Relaxed surfaces of AlAu4 (I4/m)

Miller indices refer to the conventional cell with roughly a = 6.4 Å, c = 4.0 Å. A slab's termination, or an adsorbate's site, needn't be the most stable one. Unless it was free, the lattice is the bulk crystal's, which may come from another functional.

A (121) slab (4 Al and 16 Au atoms), relaxed in RPBE with the first 10 atoms held:
20
Lattice="5.0724 0 0 -2.5285 7.3258 0 0 0 21.4632" pbc="T T F"
Al 0 0 9.536
Au 0.048 2.925 9.511
Au -0.008 5.897 9.502
Au 2.552 1.429 9.569
Au 2.496 4.401 9.561
Au 4.216 1.505 11.894
Al 1.696 2.934 11.928
Au 1.744 5.859 11.903
Au 1.648 0.009 11.953
Au -0.824 4.363 11.961
Au -0.9 5.61 6.708
Au 3.372 2.87 6.996
Au 1.017 1.268 7.055
Au 1.636 6.63 7.147
Al 0.996 3.93 7.202
Au 2.604 3.63 14.316
Al -1.829 6.33 14.261
Au 0.679 1.666 14.409
Au 3.396 0.064 14.468
Au 0.068 4.65 14.755
